Relaxed structures: P63/mcm Ti5Si3(0001) on C2/c MgGeO3(11-1)

2 cells of Ti5Si3(0001) on 2 of MgGeO3(11-1), with [11-20] along [112]; the film is strained by +4.6% and +0.7% in the plane and −1.0% along its normal. The learned potential PET-MAD placed the film on the substrate, for up to three pairs of terminations. DFT then relaxed up to 6 Å on each side of the interface, with the rest of the substrate held and the rest of the film rigid, and the same atoms of each slab alone.

The interface (40 Ge, 40 Mg, 120 O, 30 Si and 50 Ti atoms), relaxed in r2SCAN+rVV10:
280
Lattice="0.1938 7.7464 0 -13.0369 0 0 0 0 48" pbc="T T F"
O -11.361 5.554 7.111
O -4.843 5.554 7.111
O -10.489 3.039 7.26
O -3.97 3.039 7.26
Mg -8.748 3.779 7.605
Mg -2.23 3.779 7.605
O -9.838 0.271 7.656
O -3.32 0.271 7.656
O -6.966 4.421 7.658
O -0.447 4.421 7.658
Ge -11.851 3.916 7.832
Ge -5.333 3.916 7.832
Ge -10.336 6.548 8.081
Ge -3.817 6.548 8.081
O -12.498 2.02 8.514
O -5.98 2.02 8.514
O -9.072 5.458 8.629
O -2.554 5.458 8.629
Mg -10.48 1.683 8.783
Mg -3.962 1.683 8.783
Mg -7.139 6.151 8.807
Mg -0.621 6.151 8.807
O -8.709 2.673 9.271
O -2.19 2.673 9.271
O -11.589 6.852 9.395
O -5.07 6.852 9.395
Ge -7.3 1.671 9.598
Ge -0.781 1.671 9.598
O -11.306 4.046 9.752
O -4.787 4.046 9.752
O -7.786 0.046 9.851
O -1.268 0.046 9.851
Mg -9.266 4.408 10.337
Mg -2.748 4.408 10.337
O -7.292 5.102 10.584
O -0.773 5.102 10.584
O -10.55 1.109 10.885
O -4.032 1.109 10.885
Ge -12.542 4.007 11.012
Ge -6.023 4.007 11.012
Ge -11.078 7.208 11.054
Ge -4.559 7.208 11.054
O -6.664 2.364 11.199
O -0.146 2.364 11.199
O -9.799 6.091 11.45
O -3.281 6.091 11.45
Mg -7.803 6.796 11.647
Mg -1.284 6.796 11.647
O -9.407 3.454 12.06
O -2.888 3.454 12.06
O -12.42 7.348 12.099
O -5.902 7.348 12.099
Ge -9.764 1.816 12.341
Ge -3.246 1.816 12.341
O -12.009 4.455 12.666
O -5.491 4.455 12.666
O -8.555 0.651 12.807
O -2.036 0.651 12.807
Mg -6.581 1.306 13.046
Mg -0.062 1.306 13.046
Mg -9.981 4.985 13.213
Mg -3.462 4.985 13.213
O -8.007 5.639 13.453
O -1.488 5.639 13.453
O -11.071 1.836 13.593
O -4.552 1.836 13.593
Ge -6.797 4.475 13.918
Ge -0.279 4.475 13.918
O -7.243 2.845 14.166
O -0.724 2.845 14.166
O -10.463 6.671 14.207
O -3.944 6.671 14.207
Mg -8.564 7.275 14.579
Mg -2.046 7.275 14.579
O -6.77 0.193 14.809
O -0.252 0.193 14.809
O -9.872 3.948 15.113
O -3.354 3.948 15.113
Ge -11.822 6.828 15.23
Ge -5.304 6.828 15.23
Ge -10.574 2.288 15.275
Ge -4.055 2.288 15.275
O -12.523 5.168 15.392
O -6.005 5.168 15.392
O -9.3 1.176 15.696
O -2.782 1.176 15.696
Mg -7.313 1.841 15.926
Mg -0.795 1.841 15.926
O -11.933 2.445 16.299
O -5.414 2.445 16.299
O -8.634 6.271 16.339
O -2.116 6.271 16.339
Ge -9.08 4.64 16.587
Ge -2.562 4.64 16.587
O -11.325 7.279 16.912
O -4.806 7.279 16.912
O -7.87 3.476 17.053
O -1.352 3.476 17.053
Mg -12.415 4.131 17.292
Mg -5.896 4.131 17.292
Mg -9.49 0.063 17.459
Mg -2.972 0.063 17.459
O -7.516 0.718 17.698
O -0.998 0.718 17.698
O -10.386 4.661 17.839
O -3.868 4.661 17.839
Ge -12.631 7.3 18.164
Ge -6.113 7.3 18.164
O -6.558 5.669 18.412
O -0.04 5.669 18.412
O -9.972 1.749 18.453
O -3.454 1.749 18.453
Mg -8.073 2.353 18.825
Mg -1.555 2.353 18.825
O -12.605 3.018 19.055
O -6.086 3.018 19.055
O -9.188 6.773 19.359
O -2.669 6.773 19.359
Ge -11.332 1.906 19.476
Ge -4.813 1.906 19.476
Ge -9.889 5.113 19.521
Ge -3.371 5.113 19.521
O -12.033 0.246 19.638
O -5.514 0.246 19.638
O -8.616 4 19.942
O -2.098 4 19.942
Mg -6.629 4.666 20.172
Mg -0.11 4.666 20.172
O -11.248 5.27 20.544
O -4.73 5.27 20.544
O -8.144 1.349 20.585
O -1.625 1.349 20.585
Ge -8.396 7.465 20.833
Ge -1.877 7.465 20.833
O -10.834 2.357 21.158
O -4.316 2.357 21.158
O -7.186 6.301 21.299
O -0.668 6.301 21.299
Mg -11.73 6.955 21.538
Mg -5.212 6.955 21.538
Mg -8.806 2.888 21.705
Mg -2.288 2.888 21.705
O -6.832 3.542 21.944
O -0.313 3.542 21.944
O -9.702 7.486 22.085
O -3.184 7.486 22.085
Ge -12.161 2.354 22.381
Ge -5.622 2.391 22.401
O -12.605 0.734 22.652
O -6.021 0.757 22.682
O -9.29 4.577 22.666
O -2.762 4.588 22.738
Mg -7.404 5.168 23.142
Mg -0.87 5.158 23.091
O -11.951 5.822 23.274
O -5.391 5.854 23.343
O -2.131 1.833 23.57
O -8.613 1.857 23.588
Ge -10.673 4.705 23.651
Ge -9.374 0.235 23.754
Ge -2.884 0.211 23.756
O -11.379 3.054 23.838
Ge -4.105 4.768 23.776
O -4.817 3.109 23.855
O -1.428 6.838 24.231
O -7.934 6.853 24.235
Mg -12.429 7.458 24.42
Mg -5.932 7.495 24.44
O -10.752 0.328 24.751
O -4.214 0.35 24.834
O -0.955 4.123 24.915
O -7.532 4.226 24.961
Ge -1.367 2.469 25.108
Ge -7.95 2.574 25.157
O -10.205 5.079 25.308
O -3.598 5.177 25.474
O -0.158 1.308 25.588
O -6.626 1.453 25.578
Mg -11.289 2.06 25.708
Mg -4.697 2.179 25.658
Mg -1.58 5.756 25.926
Mg -8.371 5.883 26.043
O -9.344 2.423 26.204
O -12.592 6.282 26.237
O -2.683 2.215 26.252
O -6.071 6.371 26.328
Ge -11.367 5.114 26.686
Ge -4.906 5.142 26.771
O -5.317 3.514 26.932
O -8.46 7.658 27.018
O -11.914 3.515 27.062
Mg -6.797 0.299 27.199
O -1.835 7.128 27.415
Mg -13.015 0.092 27.452
O -11.322 1.148 27.532
Ge -2.799 1.075 27.734
O -10.12 5.7 27.748
Ge -9.452 1.304 27.778
O -4.11 5.66 28.361
O -5.601 0.516 28.733
Ti -11.852 2.623 28.958
Ti -2.144 6.468 29.434
Ti -10.295 5.588 29.6
Si -1.287 1.344 29.696
Ti -4.159 1.652 29.73
Si -3.937 4.354 29.676
Si -12.885 5.075 29.663
Si -7.717 5.152 29.817
Si -6.712 1.322 29.944
Ti -8.945 2.688 29.888
Ti -5.413 6.587 29.875
Si -10.549 0.485 30.06
Ti -1.701 3.671 30.666
Ti -6.065 3.574 30.822
Ti -12.577 7.367 30.774
Ti -8.15 7.436 30.884
Si 0.014 2.074 32.05
Ti -2.326 0.662 32.102
Si -3.889 2.775 32.125
Ti -3.846 5.514 32.13
Si -1.271 5.922 32.112
Si -10.347 6.658 32.124
Ti -5.554 0.623 32.241
Si -7.869 2.055 32.225
Ti -11.966 4.539 32.156
Ti -8.771 4.546 32.233
Si -6.438 5.901 32.205
Ti -10.461 1.651 32.301
Ti -6.063 3.586 33.431
Ti -1.699 3.601 33.356
Ti -12.523 7.468 33.385
Ti -8.138 7.468 33.445
Si -10.502 0.578 34.69
Si -6.525 1.256 34.689
Si -1.414 1.256 34.69
Ti -3.951 1.708 34.691
Ti -12.097 2.627 34.69
Ti -8.872 2.679 34.691
Si -3.886 4.451 34.69
Si -7.836 5.129 34.69
Si 0.09 5.129 34.689
Ti -10.373 5.581 34.691
Ti -5.482 6.5 34.69
Ti -2.257 6.552 34.691
Ti -6.083 3.589 35.959
Ti -1.714 3.611 35.96
Ti -12.505 7.462 35.959
Ti -8.136 7.484 35.96
Ti -5.546 0.658 37.219
Ti -2.32 0.698 37.219
Ti -10.463 1.607 37.218
Si -7.896 2.075 37.17
Si 0.035 2.071 37.176
Si -3.91 2.75 37.178
Ti -11.968 4.531 37.219
Ti -8.742 4.571 37.219
Ti -3.848 5.48 37.218
Si -6.386 5.945 37.176
Si -1.281 5.948 37.17
Si -10.331 6.623 37.178
Ti -6.086 3.587 38.517
Ti -1.715 3.61 38.517
Ti -12.508 7.46 38.517
Ti -8.137 7.484 38.517
Ti -8.861 2.667 39.545
Ti -2.246 6.54 39.545
Ti -3.964 1.711 39.581
Ti -12.095 2.639 39.571
Ti -10.386 5.584 39.581
Ti -5.48 6.512 39.571
Si -10.505 0.578 39.819
Si -6.536 1.26 39.798
Si -1.414 1.256 39.814
Si -3.89 4.451 39.819
Si -7.836 5.129 39.814
Si 0.079 5.134 39.798
Ti -6.08 3.578 40.946
Ti -1.708 3.599 40.946
Ti -12.501 7.452 40.946
Ti -8.13 7.472 40.946

The strained slab of P63/mcm Ti5Si3(0001) alone (30 Si and 50 Ti atoms), relaxed in r2SCAN+rVV10:
80
Lattice="0.1938 7.7464 0 -13.0369 0 0 0 0 25.6" pbc="T T F"
Si -10.489 0.69 7.1
Si -1.46 1.241 7.13
Si -3.873 4.563 7.1
Si -7.881 5.114 7.13
Si -6.464 1.25 7.167
Si -12.886 5.123 7.167
Ti -3.947 1.811 7.26
Ti -12.135 2.644 7.281
Ti -8.809 2.671 7.308
Ti -10.368 5.684 7.26
Ti -5.519 6.518 7.282
Ti -2.194 6.544 7.308
Ti -6.056 3.62 8.2
Ti -1.722 3.627 8.197
Ti -12.478 7.493 8.2
Ti -8.144 7.5 8.197
Si -7.845 2.077 9.648
Si 0.005 2.084 9.645
Si -3.906 2.803 9.647
Si -6.416 5.957 9.645
Si -1.23 5.95 9.648
Si -10.328 6.676 9.647
Ti -5.531 0.674 9.663
Ti -2.33 0.702 9.655
Ti -10.449 1.644 9.653
Ti -11.952 4.547 9.663
Ti -8.751 4.575 9.655
Ti -3.834 5.518 9.653
Ti -6.08 3.622 10.894
Ti -1.715 3.644 10.893
Ti -12.501 7.495 10.894
Ti -8.136 7.518 10.893
Si -10.495 0.606 12.172
Si -6.518 1.284 12.171
Si -1.407 1.284 12.171
Ti -3.944 1.736 12.172
Ti -12.091 2.655 12.171
Ti -8.866 2.707 12.172
Si -3.88 4.48 12.172
Si -7.829 5.158 12.171
Si 0.097 5.158 12.171
Ti -10.366 5.609 12.172
Ti -5.475 6.528 12.171
Ti -2.25 6.581 12.172
Ti -6.076 3.617 13.44
Ti -1.708 3.639 13.442
Ti -12.498 7.491 13.44
Ti -8.129 7.512 13.442
Ti -5.54 0.687 14.701
Ti -2.314 0.726 14.701
Ti -10.456 1.635 14.7
Si -7.89 2.103 14.652
Si 0.042 2.1 14.657
Si -3.903 2.778 14.659
Ti -11.961 4.56 14.701
Ti -8.735 4.599 14.701
Ti -3.841 5.508 14.7
Si -6.38 5.973 14.657
Si -1.274 5.976 14.652
Si -10.325 6.652 14.659
Ti -6.08 3.615 15.998
Ti -1.708 3.639 15.998
Ti -12.501 7.488 15.998
Ti -8.13 7.512 15.998
Ti -8.855 2.695 17.027
Ti -2.239 6.568 17.027
Ti -3.957 1.74 17.062
Ti -12.088 2.668 17.052
Ti -10.379 5.613 17.062
Ti -5.473 6.541 17.052
Si -10.498 0.606 17.3
Si -6.53 1.289 17.279
Si -1.408 1.285 17.296
Si -3.883 4.479 17.3
Si -7.829 5.158 17.296
Si 0.086 5.162 17.279
Ti -6.073 3.607 18.427
Ti -1.702 3.628 18.427
Ti -12.495 7.48 18.427
Ti -8.123 7.501 18.427
